Relaxed structures from a DFT study of cyclo[CH2CH2CH2CH2CH2CH2CH2CH] adsorbed on Ru(0001)

They can include metastable forms and reference structures, such as a clean host or a free molecule. Learned potentials proposed many of the starting structures, and made any amorphous part.

A slab (C8H15Ru64), relaxed in rev-vdW-DF2 with the first 32 atoms held:
87
Lattice="10.8425 0 0 -5.4212 9.3898 0 0 0 25" pbc="T T F"
Ru 0 1.565 6
Ru 2.711 1.565 6
Ru 5.421 1.565 6
Ru 8.132 1.565 6
Ru -1.355 3.912 6
Ru 1.355 3.912 6
Ru 4.066 3.912 6
Ru 6.777 3.912 6
Ru -2.711 6.26 6
Ru 0 6.26 6
Ru 2.711 6.26 6
Ru 5.421 6.26 6
Ru -4.066 8.607 6
Ru -1.355 8.607 6
Ru 1.355 8.607 6
Ru 4.066 8.607 6
Ru 1.355 0.783 8.138
Ru 4.066 0.783 8.138
Ru 6.777 0.783 8.138
Ru 9.487 0.783 8.138
Ru 0 3.13 8.138
Ru 2.711 3.13 8.138
Ru 5.421 3.13 8.138
Ru 8.132 3.13 8.138
Ru -1.355 5.477 8.138
Ru 1.355 5.477 8.138
Ru 4.066 5.477 8.138
Ru 6.777 5.477 8.138
Ru -2.711 7.825 8.138
Ru 0 7.825 8.138
Ru 2.711 7.825 8.138
Ru 5.421 7.825 8.138
Ru 0.004 1.562 10.281
Ru 2.716 1.566 10.274
Ru 5.426 1.565 10.274
Ru 8.14 1.561 10.268
Ru -1.348 3.905 10.268
Ru 1.357 3.907 10.283
Ru 4.074 3.902 10.274
Ru 6.783 3.905 10.267
Ru -2.704 6.253 10.273
Ru 0.001 6.254 10.266
Ru 2.717 6.273 10.258
Ru 5.433 6.259 10.267
Ru -4.056 8.601 10.272
Ru -1.355 8.603 10.271
Ru 1.372 8.601 10.26
Ru 4.073 8.607 10.252
Ru 1.366 0.782 12.333
Ru 4.058 0.784 12.33
Ru 6.764 0.783 12.33
Ru 9.494 0.779 12.34
Ru -0.006 3.116 12.34
Ru 2.708 3.1 12.33
Ru 5.434 3.114 12.332
Ru 8.13 3.141 12.335
Ru -1.371 5.465 12.332
Ru 4.089 5.459 12.333
Ru 6.8 5.466 12.327
Ru -2.712 7.82 12.336
Ru -0.036 7.836 12.311
Ru 5.443 7.83 12.324
Ru 1.37 5.49 12.351
Ru 2.701 7.767 12.371
H 1.565 6.011 14.21
H 3.955 5.434 14.323
C 2.299 6.918 14.319
H 9.182 0.049 14.482
H 6.745 0.449 14.498
H 5.048 7.749 14.763
H 0.411 7.772 14.925
C 3.5 6.235 14.995
C 1.47 7.822 15.259
C 8.675 0.4 15.42
H 8.673 1.502 15.353
C 1.805 9.32 15.375
C 4.652 7.07 15.553
H 3.116 5.591 15.816
H 5.48 6.375 15.766
H 6.675 0.337 16.242
H 1.473 7.367 16.269
H 10.534 0.448 16.462
C 4.119 9.38 16.609
C 4.303 7.872 16.824
H 3.397 7.444 17.285
H 9.128 0.438 17.53
H 5.104 7.734 17.567

A slab (C8H15Ru64), relaxed in rev-vdW-DF2 with the first 32 atoms held:
87
Lattice="10.8425 0 0 -5.4212 9.3898 0 0 0 25" pbc="T T F"
Ru 0 1.565 6
Ru 2.711 1.565 6
Ru 5.421 1.565 6
Ru 8.132 1.565 6
Ru -1.355 3.912 6
Ru 1.355 3.912 6
Ru 4.066 3.912 6
Ru 6.777 3.912 6
Ru -2.711 6.26 6
Ru 0 6.26 6
Ru 2.711 6.26 6
Ru 5.421 6.26 6
Ru -4.066 8.607 6
Ru -1.355 8.607 6
Ru 1.355 8.607 6
Ru 4.066 8.607 6
Ru 1.355 0.783 8.138
Ru 4.066 0.783 8.138
Ru 6.777 0.783 8.138
Ru 9.487 0.783 8.138
Ru 0 3.13 8.138
Ru 2.711 3.13 8.138
Ru 5.421 3.13 8.138
Ru 8.132 3.13 8.138
Ru -1.355 5.477 8.138
Ru 1.355 5.477 8.138
Ru 4.066 5.477 8.138
Ru 6.777 5.477 8.138
Ru -2.711 7.825 8.138
Ru 0 7.825 8.138
Ru 2.711 7.825 8.138
Ru 5.421 7.825 8.138
Ru 0.013 1.568 10.259
Ru 2.718 1.564 10.254
Ru 5.42 1.572 10.267
Ru 8.137 1.563 10.264
Ru -1.349 3.909 10.272
Ru 1.368 3.909 10.273
Ru 4.066 3.902 10.285
Ru 6.778 3.908 10.267
Ru -2.703 6.252 10.273
Ru 0.004 6.26 10.278
Ru 2.71 6.264 10.261
Ru 5.435 6.261 10.273
Ru -4.064 8.608 10.275
Ru -1.345 8.608 10.274
Ru 1.366 8.601 10.267
Ru 4.069 8.601 10.26
Ru 1.346 0.747 12.319
Ru 4.081 0.769 12.328
Ru 6.778 0.786 12.33
Ru 9.486 0.775 12.325
Ru -0.05 3.111 12.324
Ru 5.46 3.103 12.329
Ru 8.122 3.128 12.329
Ru -1.364 5.48 12.329
Ru 4.09 5.501 12.346
Ru 6.806 5.476 12.327
Ru -2.706 7.821 12.332
Ru 0.002 7.834 12.329
Ru 2.707 7.867 12.323
Ru 5.433 7.85 12.322
Ru 1.34 5.482 12.352
Ru 2.711 3.151 12.494
H 2.397 2.211 14.045
C 2.565 4.49 14.225
H 4.342 5.939 14.208
H 1.618 5.128 14.295
H 0.136 3.396 14.705
C 2.276 3.142 14.823
C 3.703 5.254 14.877
H 4.439 4.542 15.284
C 0.883 2.961 15.412
H 0.638 1.888 15.479
H 3.07 2.851 15.53
H 2.541 6.971 15.487
C 3.2 6.219 15.961
H 0.55 5.662 16.067
H 4.07 6.773 16.351
C 0.705 3.609 16.791
C 0.99 5.117 16.922
H -0.34 3.425 17.091
C 2.468 5.541 17.133
H 1.329 3.065 17.524
H 3.057 4.671 17.477
H 0.423 5.464 17.8
H 2.496 6.257 17.968

A slab (C8H15Ru64), relaxed in rev-vdW-DF2 with the first 32 atoms held:
87
Lattice="10.8425 0 0 -5.4212 9.3898 0 0 0 25" pbc="T T F"
Ru 0 1.565 6
Ru 2.711 1.565 6
Ru 5.421 1.565 6
Ru 8.132 1.565 6
Ru -1.355 3.912 6
Ru 1.355 3.912 6
Ru 4.066 3.912 6
Ru 6.777 3.912 6
Ru -2.711 6.26 6
Ru 0 6.26 6
Ru 2.711 6.26 6
Ru 5.421 6.26 6
Ru -4.066 8.607 6
Ru -1.355 8.607 6
Ru 1.355 8.607 6
Ru 4.066 8.607 6
Ru 1.355 0.783 8.138
Ru 4.066 0.783 8.138
Ru 6.777 0.783 8.138
Ru 9.487 0.783 8.138
Ru 0 3.13 8.138
Ru 2.711 3.13 8.138
Ru 5.421 3.13 8.138
Ru 8.132 3.13 8.138
Ru -1.355 5.477 8.138
Ru 1.355 5.477 8.138
Ru 4.066 5.477 8.138
Ru 6.777 5.477 8.138
Ru -2.711 7.825 8.138
Ru 0 7.825 8.138
Ru 2.711 7.825 8.138
Ru 5.421 7.825 8.138
Ru 0.006 1.561 10.261
Ru 2.72 1.562 10.263
Ru 5.428 1.557 10.266
Ru 8.137 1.57 10.259
Ru -1.357 3.905 10.259
Ru 1.365 3.906 10.274
Ru 4.064 3.911 10.269
Ru 6.792 3.903 10.282
Ru -2.7 6.258 10.266
Ru 0.006 6.258 10.276
Ru 2.721 6.254 10.272
Ru 5.421 6.262 10.269
Ru -4.059 8.601 10.263
Ru -1.35 8.604 10.274
Ru 1.36 8.604 10.276
Ru 4.077 8.602 10.274
Ru 1.36 0.78 12.334
Ru 4.056 0.764 12.326
Ru 6.788 0.755 12.328
Ru 9.503 0.763 12.318
Ru 0.026 3.126 12.318
Ru 2.694 3.127 12.331
Ru 5.406 3.124 12.342
Ru -1.325 5.482 12.328
Ru 1.365 5.475 12.331
Ru 4.045 5.489 12.325
Ru 6.774 5.494 12.341
Ru -2.699 7.843 12.326
Ru 0 7.825 12.338
Ru 2.717 7.818 12.331
Ru 5.416 7.841 12.331
Ru 8.13 3.132 12.389
H 5.548 3.478 14.301
H 6.537 5.198 14.298
C 8.18 3.111 14.577
H 7.158 1.227 14.734
H 9.136 2.562 14.7
H -1.549 4.943 14.723
H 4.978 1.877 14.89
H -3.208 6.499 14.878
C 5.644 2.718 15.142
C 7.245 5.502 15.136
C 7.097 2.232 15.214
C -2.446 4.492 15.208
H 4.117 3.907 16.099
H 5.45 6.227 16.093
H 7.357 2.042 16.278
H -2.148 4.367 16.271
C 5.059 3.407 16.387
C 6.357 5.666 16.381
H 4.776 2.608 17.094
C 5.965 4.391 17.128
H 6.907 6.316 17.085
H 6.876 3.868 17.465
H 5.444 4.693 18.051

A slab (C8H15Ru64), relaxed in rev-vdW-DF2 with the first 32 atoms held:
87
Lattice="10.8425 0 0 -5.4212 9.3898 0 0 0 25" pbc="T T F"
Ru 0 1.565 6
Ru 2.711 1.565 6
Ru 5.421 1.565 6
Ru 8.132 1.565 6
Ru -1.355 3.912 6
Ru 1.355 3.912 6
Ru 4.066 3.912 6
Ru 6.777 3.912 6
Ru -2.711 6.26 6
Ru 0 6.26 6
Ru 2.711 6.26 6
Ru 5.421 6.26 6
Ru -4.066 8.607 6
Ru -1.355 8.607 6
Ru 1.355 8.607 6
Ru 4.066 8.607 6
Ru 1.355 0.783 8.138
Ru 4.066 0.783 8.138
Ru 6.777 0.783 8.138
Ru 9.487 0.783 8.138
Ru 0 3.13 8.138
Ru 2.711 3.13 8.138
Ru 5.421 3.13 8.138
Ru 8.132 3.13 8.138
Ru -1.355 5.477 8.138
Ru 1.355 5.477 8.138
Ru 4.066 5.477 8.138
Ru 6.777 5.477 8.138
Ru -2.711 7.825 8.138
Ru 0 7.825 8.138
Ru 2.711 7.825 8.138
Ru 5.421 7.825 8.138
Ru 5.429 6.258 10.249
Ru 0.005 1.563 10.271
Ru 2.717 1.558 10.269
Ru 5.431 1.56 10.267
Ru 8.145 1.557 10.284
Ru -1.342 3.902 10.263
Ru 1.358 3.907 10.268
Ru 4.073 3.907 10.267
Ru 6.777 3.923 10.264
Ru -2.716 6.261 10.259
Ru 0.019 6.257 10.276
Ru 2.713 6.252 10.274
Ru -4.058 8.6 10.274
Ru -1.348 8.6 10.266
Ru 1.362 8.605 10.273
Ru 4.077 8.607 10.279
Ru 1.36 0.79 12.334
Ru 4.069 0.777 12.331
Ru 6.778 0.766 12.332
Ru 9.503 0.769 12.339
Ru 0.028 3.11 12.333
Ru 2.699 3.118 12.331
Ru 5.393 3.093 12.318
Ru -1.326 5.49 12.324
Ru 1.38 5.474 12.335
Ru 4.06 5.464 12.327
Ru -2.697 7.846 12.33
Ru 0.022 7.836 12.328
Ru 2.704 7.824 12.329
Ru 5.426 7.822 12.34
Ru 8.102 3.132 12.351
Ru 6.821 5.436 12.371
H 7.826 3.607 14.217
C 7.41 4.696 14.318
H -1.312 5.378 14.313
H 5.943 7.215 14.444
H 4.386 5.301 14.523
H -2.77 7.497 14.712
H 5.738 3.492 14.962
C -2.237 5.4 14.981
C 6.22 4.442 15.274
H 4.44 7.514 15.331
C 5.087 5.478 15.385
C 5.397 6.97 15.396
C -2.379 6.825 15.514
H -1.363 7.2 15.716
H -1.875 4.759 15.814
H 6.63 4.241 16.284
H 4.477 5.221 16.271
H -4.541 8.63 16.381
C 6.199 7.545 16.561
C -3.247 6.951 16.784
H -3.33 5.963 17.265
H 5.612 7.441 17.491
H -2.724 7.591 17.512

A slab (C8H15Ru64), relaxed in rev-vdW-DF2 with the first 32 atoms held:
87
Lattice="10.8425 0 0 -5.4212 9.3898 0 0 0 25" pbc="T T F"
Ru 0 1.565 6
Ru 2.711 1.565 6
Ru 5.421 1.565 6
Ru 8.132 1.565 6
Ru -1.355 3.912 6
Ru 1.355 3.912 6
Ru 4.066 3.912 6
Ru 6.777 3.912 6
Ru -2.711 6.26 6
Ru 0 6.26 6
Ru 2.711 6.26 6
Ru 5.421 6.26 6
Ru -4.066 8.607 6
Ru -1.355 8.607 6
Ru 1.355 8.607 6
Ru 4.066 8.607 6
Ru 1.355 0.783 8.138
Ru 4.066 0.783 8.138
Ru 6.777 0.783 8.138
Ru 9.487 0.783 8.138
Ru 0 3.13 8.138
Ru 2.711 3.13 8.138
Ru 5.421 3.13 8.138
Ru 8.132 3.13 8.138
Ru -1.355 5.477 8.138
Ru 1.355 5.477 8.138
Ru 4.066 5.477 8.138
Ru 6.777 5.477 8.138
Ru -2.711 7.825 8.138
Ru 0 7.825 8.138
Ru 2.711 7.825 8.138
Ru 5.421 7.825 8.138
Ru 0.004 1.562 10.271
Ru 2.722 1.566 10.277
Ru 5.43 1.562 10.266
Ru 8.142 1.565 10.268
Ru -1.349 3.906 10.267
Ru 1.365 3.902 10.27
Ru 4.072 3.913 10.27
Ru 6.785 3.911 10.266
Ru -2.706 6.255 10.269
Ru 0.009 6.261 10.262
Ru 2.716 6.253 10.276
Ru 5.427 6.257 10.271
Ru -4.062 8.601 10.275
Ru -1.344 8.594 10.264
Ru 1.352 8.602 10.258
Ru 4.076 8.599 10.276
Ru 1.358 0.783 12.332
Ru 4.055 0.791 12.325
Ru 6.791 0.82 12.308
Ru 9.507 0.797 12.325
Ru 0 3.103 12.321
Ru 2.722 3.128 12.334
Ru 5.423 3.138 12.334
Ru 8.134 3.126 12.332
Ru 1.369 5.449 12.331
Ru -1.357 5.47 12.333
Ru 4.088 5.464 12.333
Ru 6.768 5.475 12.335
Ru -2.733 7.825 12.327
Ru 2.71 7.824 12.349
Ru 5.44 7.822 12.338
Ru -0.002 7.841 12.383
H 2.301 7.587 14.27
H -1.152 5.435 14.383
H 1.353 5.53 14.534
C 0.146 8.154 14.537
H -0.276 9.178 14.62
H 1.942 9.32 14.638
C 1.632 8.288 14.896
H -1.795 7.582 15.238
H 0.653 4.082 15.258
C -0.653 5.779 15.339
C 0.737 5.171 15.406
C -0.746 7.294 15.434
H 3.32 6.274 15.829
H -1.291 5.322 16.117
C 2.131 7.998 16.331
H -0.559 7.582 16.49
H 2.998 8.657 16.504
C 2.589 6.562 16.608
C 1.516 5.472 16.703
H 2.019 4.547 17.027
H 1.358 8.31 17.055
H 0.8 5.726 17.505
H 3.149 6.566 17.559
